Relaxed structures from a DFT study of an ordered alloy with Si on 1 of 8 Ge sites in Ge (Fd-3m); neutral Ge7Si cell of symmetry P-43m, in shear on (111) along [11-2]

They can include metastable forms, forms that only their symmetry keeps from distorting, and reference structures, such as a clean host or a free molecule. Many lattices were held, and may come from another functional.

The crystal with its guest (Ge7Si), relaxed in r2SCAN with the lattice free:
{"group": "P-43m", "cell": {"a": 5.645}, "sites": [["Ge", "3c", 0, 0.5, 0.5], ["Ge", "4e", 0.247, 0.247, 0.753], ["Si", "1a", 0, 0, 0]]}

The crystal with its guest (Ge7Si), relaxed in r2SCAN with its shear strain held at 1.4% and its other strains free:
{"group": "Cm", "cell": {"a": 8.032, "b": 7.995, "c": 5.602, "beta": 90.18}, "sites": [["Ge", "2a", 0.0001, 0.5, 0.9997], ["Ge", "2a", 0.2468, 0, 0.7533], ["Ge", "2a", 0.2529, 0.5, 0.7533], ["Ge", "4b", 0.2501, 0.25, 0.4997], ["Ge", "4b", 0.4999, 0.253, 0.2473], ["Si", "2a", 0.0001, 0, 0.9998]]}

The crystal with its guest (Ge7Si), relaxed in r2SCAN with its shear strain held at 3.5% and its other strains free:
{"group": "Cm", "cell": {"a": 8.108, "b": 8.013, "c": 5.538, "beta": 90.39}, "sites": [["Ge", "2a", 0.0003, 0.5, 0.999], ["Ge", "2a", 0.2467, 0, 0.7538], ["Ge", "2a", 0.2528, 0.5, 0.7536], ["Ge", "4b", 0.2503, 0.25, 0.4992], ["Ge", "4b", 0.4997, 0.2528, 0.2478], ["Si", "2a", 0.0002, 0, 0.9995]]}

The crystal with its guest (Ge7Si), relaxed in r2SCAN with its shear strain held at 7% and its other strains free:
{"group": "Cm", "cell": {"a": 8.236, "b": 8.045, "c": 5.43, "beta": 90.65}, "sites": [["Ge", "2a", 0.0004, 0.5, 0.9978], ["Ge", "2a", 0.2464, 0, 0.7549], ["Ge", "2a", 0.2526, 0.5, 0.7544], ["Ge", "4b", 0.2506, 0.2499, 0.4983], ["Ge", "4b", 0.4997, 0.2526, 0.2485], ["Si", "2a", 0.0002, 0, 0.9991]]}

The crystal with its guest (Ge7Si), relaxed in r2SCAN with its shear strain held at 10.5% and its other strains free:
{"group": "Cm", "cell": {"a": 8.364, "b": 8.079, "c": 5.32, "beta": 90.81}, "sites": [["Ge", "2a", 0.0004, 0.5, 0.9972], ["Ge", "2a", 0.2463, 0, 0.756], ["Ge", "2a", 0.2522, 0.5, 0.7555], ["Ge", "4b", 0.2508, 0.2499, 0.4975], ["Ge", "4b", 0.4997, 0.2528, 0.2491], ["Si", "2a", 0.0002, 0, 0.998]]}

The crystal with its guest (Ge7Si), relaxed in r2SCAN with its shear strain held at 14% and its other strains free:
{"group": "Cm", "cell": {"a": 8.497, "b": 8.111, "c": 5.211, "beta": 90.83}, "sites": [["Ge", "2a", 0.0005, 0.5, 0.9954], ["Ge", "2a", 0.2461, 0, 0.7572], ["Ge", "2a", 0.2526, 0.5, 0.757], ["Ge", "4b", 0.2507, 0.2499, 0.4961], ["Ge", "4b", 0.4996, 0.2525, 0.2504], ["Si", "2a", 0.0003, 0, 0.9975]]}

The crystal with its guest (Ge7Si), relaxed in r2SCAN with its shear strain held at 17.5% and its other strains free:
{"group": "Cm", "cell": {"a": 8.627, "b": 8.146, "c": 5.1, "beta": 90.79}, "sites": [["Ge", "2a", 0.0005, 0.5, 0.9939], ["Ge", "2a", 0.2459, 0, 0.7587], ["Ge", "2a", 0.253, 0.5, 0.7585], ["Ge", "4b", 0.2506, 0.2499, 0.4948], ["Ge", "4b", 0.4995, 0.2525, 0.2514], ["Si", "2a", 0.0004, 0, 0.9963]]}

The crystal with its guest (Ge7Si), relaxed in r2SCAN with its shear strain held at 21% and its other strains free:
{"group": "Cm", "cell": {"a": 8.756, "b": 8.181, "c": 4.988, "beta": 90.67}, "sites": [["Ge", "2a", 0.0004, 0.5, 0.9924], ["Ge", "2a", 0.2458, 0, 0.7605], ["Ge", "2a", 0.2533, 0.5, 0.7603], ["Ge", "4b", 0.2505, 0.25, 0.4933], ["Ge", "4b", 0.4996, 0.2527, 0.2526], ["Si", "2a", 0.0003, 0, 0.995]]}

The crystal with its guest (Ge7Si), relaxed in r2SCAN with its shear strain held at 24.5% and its other strains free:
{"group": "Cm", "cell": {"a": 8.881, "b": 8.208, "c": 4.875, "beta": 90.51}, "sites": [["Ge", "2a", 0.0003, 0.5, 0.9905], ["Ge", "2a", 0.2457, 0, 0.7623], ["Ge", "2a", 0.2536, 0.5, 0.7624], ["Ge", "4b", 0.2504, 0.25, 0.4916], ["Ge", "4b", 0.4997, 0.253, 0.2544], ["Si", "2a", 0.0003, 0, 0.9929]]}

The crystal with its guest (Ge7Si), relaxed in r2SCAN with its shear strain held at 28% and its other strains free:
{"group": "Cm", "cell": {"a": 9.007, "b": 8.229, "c": 4.763, "beta": 90.33}, "sites": [["Ge", "2a", 0, 0.5, 0.9875], ["Ge", "2a", 0.2452, 0, 0.7648], ["Ge", "2a", 0.2542, 0.5, 0.7651], ["Ge", "4b", 0.2503, 0.25, 0.4893], ["Ge", "4b", 0.4999, 0.2528, 0.2565], ["Si", "2a", 0.0002, 0, 0.991]]}

The crystal with its guest (Ge7Si), relaxed in r2SCAN with its shear strain held at 31.5% and its other strains free:
{"group": "Cm", "cell": {"a": 9.14, "b": 8.254, "c": 4.658, "beta": 90.13}, "sites": [["Ge", "2a", 0, 0.5, 0.9847], ["Ge", "2a", 0.2451, 0, 0.7674], ["Ge", "2a", 0.2547, 0.5, 0.7673], ["Ge", "4b", 0.2501, 0.25, 0.4871], ["Ge", "4b", 0.4999, 0.2529, 0.2586], ["Si", "2a", 0.0001, 0, 0.9891]]}

The crystal with its guest (Ge7Si), relaxed in r2SCAN with its shear strain held at 35% and its other strains free:
{"group": "Cm", "cell": {"a": 9.266, "b": 8.273, "c": 4.549, "beta": 90.11}, "sites": [["Ge", "2a", 0.0001, 0.5, 0.9813], ["Ge", "2a", 0.2447, 0, 0.7703], ["Ge", "2a", 0.2552, 0.5, 0.7704], ["Ge", "4b", 0.2501, 0.25, 0.4841], ["Ge", "4b", 0.4999, 0.2529, 0.2614], ["Si", "2a", 0.0001, 0, 0.9868]]}

The crystal with its guest (Ge7Si), relaxed in r2SCAN with its shear strain held at 33.25% and its other strains free:
{"group": "Cmm2", "cell": {"a": 8.265, "b": 9.206, "c": 4.605}, "sites": [["Ge", "2a", 0, 0, 0.9826], ["Ge", "4c", 0.25, 0.25, 0.4856], ["Ge", "4d", 0.2473, 0.5, 0.26], ["Ge", "4e", 0, 0.2551, 0.7687], ["Si", "2b", 0, 0.5, 0.9885]]}

The crystal with its guest (Ge7Si), relaxed in r2SCAN with its shear strain held at 29.84% and its other strains free:
{"group": "Cm", "cell": {"a": 9.079, "b": 8.24, "c": 4.709, "beta": 90.21}, "sites": [["Ge", "2a", 0.0003, 0.5, 0.9845], ["Ge", "2a", 0.2449, 0, 0.7663], ["Ge", "2a", 0.2548, 0.5, 0.7663], ["Ge", "4b", 0.2501, 0.25, 0.4881], ["Ge", "4b", 0.4998, 0.2523, 0.2576], ["Si", "2a", 0.0001, 0, 0.9914]]}

The crystal with its guest (Ge7Si), relaxed in PBEsol with the lattice free:
{"group": "P-43m", "cell": {"a": 5.639}, "sites": [["Ge", "3c", 0, 0.5, 0.5], ["Ge", "4e", 0.2471, 0.2471, 0.7529], ["Si", "1a", 0, 0, 0]]}

The crystal with its guest (Ge7Si), relaxed in PBEsol with its shear strain held at 1.4% and its other strains free:
{"group": "Cm", "cell": {"a": 8.024, "b": 7.988, "c": 5.596, "beta": 90.17}, "sites": [["Ge", "2a", 0.0001, 0.5, 0.9996], ["Ge", "2a", 0.2469, 0, 0.7533], ["Ge", "2a", 0.2528, 0.5, 0.7532], ["Ge", "4b", 0.2502, 0.25, 0.4997], ["Ge", "4b", 0.4999, 0.2529, 0.2474], ["Si", "2a", 0.0001, 0, 0.9998]]}

The crystal with its guest (Ge7Si), relaxed in PBEsol with its shear strain held at 3.5% and its other strains free:
{"group": "Cm", "cell": {"a": 8.1, "b": 8.005, "c": 5.532, "beta": 90.39}, "sites": [["Ge", "2a", 0.0003, 0.5, 0.999], ["Ge", "2a", 0.2467, 0, 0.7539], ["Ge", "2a", 0.2526, 0.5, 0.7537], ["Ge", "4b", 0.2504, 0.25, 0.4992], ["Ge", "4b", 0.4997, 0.2528, 0.2478], ["Si", "2a", 0.0002, 0, 0.9994]]}

The crystal with its guest (Ge7Si), relaxed in PBEsol with its shear strain held at 7% and its other strains free:
{"group": "Cm", "cell": {"a": 8.229, "b": 8.041, "c": 5.424, "beta": 90.63}, "sites": [["Ge", "2a", 0.0004, 0.5, 0.9979], ["Ge", "2a", 0.2464, 0, 0.7549], ["Ge", "2a", 0.2525, 0.5, 0.7547], ["Ge", "4b", 0.2506, 0.25, 0.4983], ["Ge", "4b", 0.4996, 0.2528, 0.2486], ["Si", "2a", 0.0003, 0, 0.9988]]}

The crystal with its guest (Ge7Si), relaxed in PBEsol with its shear strain held at 10.5% and its other strains free:
{"group": "Cm", "cell": {"a": 8.354, "b": 8.073, "c": 5.312, "beta": 90.76}, "sites": [["Ge", "2a", 0.0005, 0.5, 0.9966], ["Ge", "2a", 0.2461, 0, 0.7561], ["Ge", "2a", 0.2526, 0.5, 0.756], ["Ge", "4b", 0.2507, 0.25, 0.4971], ["Ge", "4b", 0.4995, 0.2527, 0.2495], ["Si", "2a", 0.0004, 0, 0.998]]}

The crystal with its guest (Ge7Si), relaxed in PBEsol with its shear strain held at 14% and its other strains free:
{"group": "Cm", "cell": {"a": 8.484, "b": 8.106, "c": 5.201, "beta": 90.77}, "sites": [["Ge", "2a", 0.0005, 0.5, 0.995], ["Ge", "2a", 0.2459, 0, 0.7576], ["Ge", "2a", 0.2528, 0.5, 0.7575], ["Ge", "4b", 0.2507, 0.25, 0.4958], ["Ge", "4b", 0.4995, 0.2527, 0.2507], ["Si", "2a", 0.0004, 0, 0.9969]]}

The crystal with its guest (Ge7Si), relaxed in PBEsol with its shear strain held at 17.5% and its other strains free:
{"group": "Cm", "cell": {"a": 8.608, "b": 8.138, "c": 5.086, "beta": 90.73}, "sites": [["Ge", "2a", 0.0005, 0.5, 0.9933], ["Ge", "2a", 0.2458, 0, 0.7592], ["Ge", "2a", 0.253, 0.5, 0.7591], ["Ge", "4b", 0.2506, 0.25, 0.4943], ["Ge", "4b", 0.4995, 0.2526, 0.2519], ["Si", "2a", 0.0004, 0, 0.9958]]}

The crystal with its guest (Ge7Si), relaxed in PBEsol with its shear strain held at 21% and its other strains free:
{"group": "Cm", "cell": {"a": 8.733, "b": 8.169, "c": 4.972, "beta": 90.6}, "sites": [["Ge", "2a", 0.0004, 0.5, 0.9912], ["Ge", "2a", 0.2456, 0, 0.7613], ["Ge", "2a", 0.2534, 0.5, 0.7612], ["Ge", "4b", 0.2505, 0.25, 0.4926], ["Ge", "4b", 0.4996, 0.2526, 0.2534], ["Si", "2a", 0.0003, 0, 0.9944]]}

The crystal with its guest (Ge7Si), relaxed in PBEsol with its shear strain held at 28% and its other strains free:
{"group": "Cm", "cell": {"a": 8.98, "b": 8.225, "c": 4.745, "beta": 90.28}, "sites": [["Ge", "2a", 0.0002, 0.5, 0.9852], ["Ge", "2a", 0.2451, 0, 0.7662], ["Ge", "2a", 0.2544, 0.5, 0.7661], ["Ge", "4b", 0.2503, 0.25, 0.4883], ["Ge", "4b", 0.4998, 0.2525, 0.2576], ["Si", "2a", 0.0001, 0, 0.9908]]}

The crystal with its guest (Ge7Si), relaxed in PBEsol with its shear strain held at 31.5% and its other strains free:
{"group": "Cm", "cell": {"a": 9.107, "b": 8.253, "c": 4.636, "beta": 90.09}, "sites": [["Ge", "2a", 0.0001, 0.5, 0.9821], ["Ge", "2a", 0.2449, 0, 0.769], ["Ge", "2a", 0.2549, 0.5, 0.769], ["Ge", "4b", 0.2501, 0.25, 0.4857], ["Ge", "4b", 0.4999, 0.2526, 0.2601], ["Si", "2a", 0, 0, 0.9885]]}

The crystal with its guest (Ge7Si), relaxed in PBEsol with its shear strain held at 24.5% and its other strains free:
{"group": "Cm", "cell": {"a": 8.857, "b": 8.193, "c": 4.858, "beta": 90.46}, "sites": [["Ge", "2a", 0.0003, 0.5, 0.9882], ["Ge", "2a", 0.2454, 0, 0.7638], ["Ge", "2a", 0.2538, 0.5, 0.7638], ["Ge", "4b", 0.2504, 0.25, 0.4904], ["Ge", "4b", 0.4997, 0.2526, 0.2555], ["Si", "2a", 0.0002, 0, 0.9924]]}

The crystal with its guest (Ge7Si), relaxed in RPBE with the lattice free:
{"group": "P-43m", "cell": {"a": 5.767}, "sites": [["Ge", "3c", 0, 0.5, 0.5], ["Ge", "4e", 0.2466, 0.2466, 0.7534], ["Si", "1a", 0, 0, 0]]}

The crystal with its guest (Ge7Si), relaxed in RPBE with its shear strain held at 1.4% and its other strains free:
{"group": "Cm", "cell": {"a": 8.211, "b": 8.173, "c": 5.726, "beta": 90.17}, "sites": [["Ge", "2a", 0.0001, 0.5, 0.9997], ["Ge", "2a", 0.2464, 0, 0.7537], ["Ge", "2a", 0.2533, 0.5, 0.7537], ["Ge", "4b", 0.2501, 0.25, 0.4997], ["Ge", "4b", 0.4999, 0.2534, 0.2468], ["Si", "2a", 0.0001, 0, 0.9998]]}

The crystal with its guest (Ge7Si), relaxed in RPBE with its shear strain held at 3.5% and its other strains free:
{"group": "Cm", "cell": {"a": 8.282, "b": 8.185, "c": 5.657, "beta": 90.4}, "sites": [["Ge", "2a", 0.0003, 0.5, 0.9991], ["Ge", "2a", 0.2462, 0, 0.7542], ["Ge", "2a", 0.2532, 0.5, 0.7541], ["Ge", "4b", 0.2503, 0.25, 0.4992], ["Ge", "4b", 0.4997, 0.2533, 0.2473], ["Si", "2a", 0.0002, 0, 0.9995]]}

The crystal with its guest (Ge7Si), relaxed in RPBE with its shear strain held at 7% and its other strains free:
{"group": "Cm", "cell": {"a": 8.422, "b": 8.223, "c": 5.553, "beta": 90.66}, "sites": [["Ge", "2a", 0.0004, 0.5, 0.998], ["Ge", "2a", 0.2458, 0, 0.7552], ["Ge", "2a", 0.2532, 0.5, 0.7551], ["Ge", "4b", 0.2505, 0.25, 0.4984], ["Ge", "4b", 0.4996, 0.2533, 0.2481], ["Si", "2a", 0.0003, 0, 0.9989]]}

The crystal with its guest (Ge7Si), relaxed in RPBE with its shear strain held at 10.5% and its other strains free:
{"group": "Cm", "cell": {"a": 8.556, "b": 8.255, "c": 5.443, "beta": 90.82}, "sites": [["Ge", "2a", 0.0005, 0.5, 0.9969], ["Ge", "2a", 0.2456, 0, 0.7562], ["Ge", "2a", 0.2532, 0.5, 0.756], ["Ge", "4b", 0.2506, 0.2499, 0.4974], ["Ge", "4b", 0.4995, 0.2532, 0.2489], ["Si", "2a", 0.0003, 0, 0.9983]]}

The crystal with its guest (Ge7Si), relaxed in RPBE with its shear strain held at 14% and its other strains free:
{"group": "Cm", "cell": {"a": 8.692, "b": 8.289, "c": 5.332, "beta": 90.86}, "sites": [["Ge", "2a", 0.0005, 0.5, 0.9954], ["Ge", "2a", 0.2453, 0, 0.7576], ["Ge", "2a", 0.2534, 0.5, 0.7573], ["Ge", "4b", 0.2507, 0.2499, 0.4963], ["Ge", "4b", 0.4996, 0.2532, 0.2499], ["Si", "2a", 0.0003, 0, 0.9975]]}

The crystal with its guest (Ge7Si), relaxed in RPBE with its shear strain held at 17.5% and its other strains free:
{"group": "Cm", "cell": {"a": 8.823, "b": 8.321, "c": 5.218, "beta": 90.82}, "sites": [["Ge", "2a", 0.0005, 0.5, 0.9937], ["Ge", "2a", 0.2451, 0, 0.7591], ["Ge", "2a", 0.2537, 0.5, 0.7589], ["Ge", "4b", 0.2506, 0.2499, 0.495], ["Ge", "4b", 0.4996, 0.2531, 0.251], ["Si", "2a", 0.0003, 0, 0.9965]]}

The crystal with its guest (Ge7Si), relaxed in RPBE with its shear strain held at 21% and its other strains free:
{"group": "Cm", "cell": {"a": 8.953, "b": 8.355, "c": 5.103, "beta": 90.72}, "sites": [["Ge", "2a", 0.0005, 0.5, 0.9919], ["Ge", "2a", 0.2448, 0, 0.7609], ["Ge", "2a", 0.254, 0.5, 0.7606], ["Ge", "4b", 0.2506, 0.25, 0.4936], ["Ge", "4b", 0.4996, 0.2532, 0.2522], ["Si", "2a", 0.0003, 0, 0.9952]]}

The crystal with its guest (Ge7Si), relaxed in RPBE with its shear strain held at 28% and its other strains free:
{"group": "Cm", "cell": {"a": 9.218, "b": 8.398, "c": 4.878, "beta": 90.34}, "sites": [["Ge", "2a", 0.0002, 0.5, 0.9862], ["Ge", "2a", 0.2441, 0, 0.7658], ["Ge", "2a", 0.2554, 0.5, 0.7658], ["Ge", "4b", 0.2503, 0.25, 0.4891], ["Ge", "4b", 0.4998, 0.2533, 0.2563], ["Si", "2a", 0.0001, 0, 0.9915]]}

The crystal with its guest (Ge7Si), relaxed in RPBE with its shear strain held at 31.5% and its other strains free:
{"group": "Cm", "cell": {"a": 9.353, "b": 8.412, "c": 4.769, "beta": 90.11}, "sites": [["Ge", "2a", 0.0001, 0.5, 0.9826], ["Ge", "2a", 0.2437, 0, 0.7687], ["Ge", "2a", 0.2561, 0.5, 0.7687], ["Ge", "4b", 0.2501, 0.25, 0.4864], ["Ge", "4b", 0.4999, 0.2532, 0.2588], ["Si", "2a", 0, 0, 0.9895]]}

The crystal with its guest (Ge7Si), relaxed in RPBE with its shear strain held at 24.5% and its other strains free:
{"group": "Cm", "cell": {"a": 9.085, "b": 8.384, "c": 4.99, "beta": 90.55}, "sites": [["Ge", "2a", 0.0004, 0.5, 0.9893], ["Ge", "2a", 0.2444, 0, 0.7631], ["Ge", "2a", 0.2547, 0.5, 0.763], ["Ge", "4b", 0.2505, 0.25, 0.4915], ["Ge", "4b", 0.4997, 0.2532, 0.2539], ["Si", "2a", 0.0002, 0, 0.9936]]}

The crystal (Ge), relaxed in RPBE with its shear strain held at 22.75% and its other strains free:
{"group": "C2/m", "cell": {"a": 6.789, "b": 4.22, "c": 4.549, "beta": 131.42}, "sites": [["Ge", "4i", 0.1176, 0.5, 0.8667]]}
